Relaxed crystal structures

Mn3SnH (Pm-3m), relaxed in r2SCAN:
{"group": "Pm-3m", "cell": {"a": 4.018}, "sites": [["Mn", "3c", 0, 0.5, 0.5], ["Sn", "1a", 0, 0, 0], ["H", "1b", 0.5, 0.5, 0.5]]}

Mn3AuZn (I4mm), relaxed in r2SCAN:
{"group": "I4mm", "cell": {"a": 3.245, "c": 14.348}, "sites": [["Mn", "2a", 0, 0, 0], ["Mn", "2a", 0, 0, 0.2057], ["Mn", "2a", 0, 0, 0.8016], ["Au", "2a", 0, 0, 0.6028], ["Zn", "2a", 0, 0, 0.4003]]}

Mn3CuAu (I4mm), relaxed in r2SCAN:
{"group": "I4mm", "cell": {"a": 3.258, "c": 13.834}, "sites": [["Mn", "2a", 0, 0, 0], ["Mn", "2a", 0, 0, 0.2126], ["Mn", "2a", 0, 0, 0.8114], ["Au", "2a", 0, 0, 0.605], ["Cu", "2a", 0, 0, 0.4057]]}

Mn3AgAu (I4mm), relaxed in r2SCAN:
{"group": "I4mm", "cell": {"a": 3.344, "c": 14.321}, "sites": [["Mn", "2a", 0, 0, 0], ["Mn", "2a", 0, 0, 0.1988], ["Mn", "2a", 0, 0, 0.7945], ["Au", "2a", 0, 0, 0.599], ["Ag", "2a", 0, 0, 0.3964]]}

Mn3AgAu (P4/nmm), relaxed in r2SCAN:
{"group": "P4/nmm", "origin": 2, "cell": {"a": 3.322, "c": 14.372}, "sites": [["Mn", "2c", 0.25, 0.25, 0.0481], ["Mn", "2c", 0.25, 0.25, 0.247], ["Mn", "2c", 0.25, 0.25, 0.6565], ["Au", "2c", 0.25, 0.25, 0.8526], ["Ag", "2c", 0.25, 0.25, 0.445]]}

Mn3CuAu (P4/nmm), relaxed in r2SCAN:
{"group": "P4/nmm", "origin": 2, "cell": {"a": 3.233, "c": 13.956}, "sites": [["Mn", "2c", 0.25, 0.25, 0.0493], ["Mn", "2c", 0.25, 0.25, 0.2622], ["Mn", "2c", 0.25, 0.25, 0.6383], ["Au", "2c", 0.25, 0.25, 0.8445], ["Cu", "2c", 0.25, 0.25, 0.4551]]}

Mn3CuAg (P4/nmm), relaxed in r2SCAN:
{"group": "P4/nmm", "origin": 2, "cell": {"a": 3.112, "c": 15.195}, "sites": [["Mn", "2c", 0.25, 0.25, 0.0522], ["Mn", "2c", 0.25, 0.25, 0.8452], ["Mn", "2c", 0.25, 0.25, 0.2523], ["Cu", "2c", 0.25, 0.25, 0.66], ["Ag", "2c", 0.25, 0.25, 0.4405]]}
